Relaxed structures: HfTiZnN

In HfTiZnN, a fraction x of the Ti atoms was replaced by Sn. Every composition used one cell of 8 atoms with 2 of these sites, and the atoms and the lattice relaxed.

HfTiZnN (Cmcm), relaxed in PBEsol (our DFT code):
{"group": "Cmcm", "cell": {"a": 3.118, "b": 16.566, "c": 4.147}, "sites": [["Hf", "4c", 0, 0.1092, 0.75], ["N", "4c", 0, 0.2983, 0.25], ["Ti", "4c", 0, 0.2862, 0.75], ["Zn", "4c", 0, 0.4591, 0.75]]}

HfTiZnN (Cmcm), relaxed in SOGGA11 (VASP):
{"group": "Cmcm", "cell": {"a": 3.161, "b": 17.096, "c": 4.229}, "sites": [["Hf", "4c", 0, 0.1134, 0.75], ["N", "4c", 0, 0.2987, 0.25], ["Ti", "4c", 0, 0.2854, 0.75], ["Zn", "4c", 0, 0.4591, 0.75]]}

HfTiZnN (Cmcm), relaxed in HSE06 (our DFT code):
{"group": "Cmcm", "cell": {"a": 3.14, "b": 16.785, "c": 4.164}, "sites": [["Hf", "4c", 0, 0.1112, 0.75], ["N", "4c", 0, 0.2975, 0.25], ["Ti", "4c", 0, 0.2854, 0.75], ["Zn", "4c", 0, 0.4596, 0.75]]}

Hf2TiSnZn2N2 (Amm2), unstable to distortion according to a learned potential, relaxed in PBEsol (our DFT code):
{"group": "Amm2", "cell": {"a": 4.35, "b": 3.159, "c": 17.036}, "sites": [["Hf", "2a", 0, 0, 0.8929], ["Hf", "2b", 0.5, 0, 0.1108], ["N", "2a", 0, 0, 0.3115], ["N", "2b", 0.5, 0, 0.7101], ["Sn", "2a", 0, 0, 0.6886], ["Ti", "2b", 0.5, 0, 0.2923], ["Zn", "2a", 0, 0, 0.5329], ["Zn", "2b", 0.5, 0, 0.4608]]}

Hf2TiSnZn2N2 (Amm2), unstable to distortion according to a learned potential, relaxed in SOGGA11 (VASP):
{"group": "Amm2", "cell": {"a": 4.513, "b": 3.184, "c": 17.364}, "sites": [["Hf", "2a", 0, 0, 0.8879], ["Hf", "2b", 0.5, 0, 0.1169], ["N", "2a", 0, 0, 0.3087], ["N", "2b", 0.5, 0, 0.7083], ["Sn", "2a", 0, 0, 0.6943], ["Ti", "2b", 0.5, 0, 0.2909], ["Zn", "2a", 0, 0, 0.5336], ["Zn", "2b", 0.5, 0, 0.4595]]}

Hf2TiSnZn2N2 (Amm2), unstable to distortion according to a learned potential, relaxed in HSE06 (our DFT code):
{"group": "Amm2", "cell": {"a": 4.316, "b": 3.19, "c": 17.444}, "sites": [["Hf", "2a", 0, 0, 0.8914], ["Hf", "2b", 0.5, 0, 0.1117], ["N", "2a", 0, 0, 0.3124], ["N", "2b", 0.5, 0, 0.7121], ["Sn", "2a", 0, 0, 0.6866], ["Ti", "2b", 0.5, 0, 0.2922], ["Zn", "2a", 0, 0, 0.5323], ["Zn", "2b", 0.5, 0, 0.4613]]}

HfSnZnN (Cmcm), unstable to distortion according to a learned potential, relaxed in PBEsol (our DFT code):
{"group": "Cmcm", "cell": {"a": 3.25, "b": 20.763, "c": 4.266}, "sites": [["Hf", "4c", 0, 0.0861, 0.75], ["N", "4c", 0, 0.3559, 0.25], ["Sn", "4c", 0, 0.31, 0.75], ["Zn", "4c", 0, 0.4693, 0.75]]}

HfSnZnN (Cmcm), unstable to distortion according to a learned potential, relaxed in SOGGA11 (VASP):
{"group": "Cmcm", "cell": {"a": 3.283, "b": 22.418, "c": 4.114}, "sites": [["Hf", "4c", 0, 0.0958, 0.75], ["N", "4c", 0, 0.3505, 0.25], ["Sn", "4c", 0, 0.302, 0.75], ["Zn", "4c", 0, 0.4702, 0.75]]}

HfSnZnN (Cmcm), unstable to distortion according to a learned potential, relaxed in HSE06 (our DFT code):
{"group": "Cmcm", "cell": {"a": 3.259, "b": 21.823, "c": 4.262}, "sites": [["Hf", "4c", 0, 0.089, 0.75], ["N", "4c", 0, 0.3562, 0.25], ["Sn", "4c", 0, 0.3117, 0.75], ["Zn", "4c", 0, 0.4715, 0.75]]}
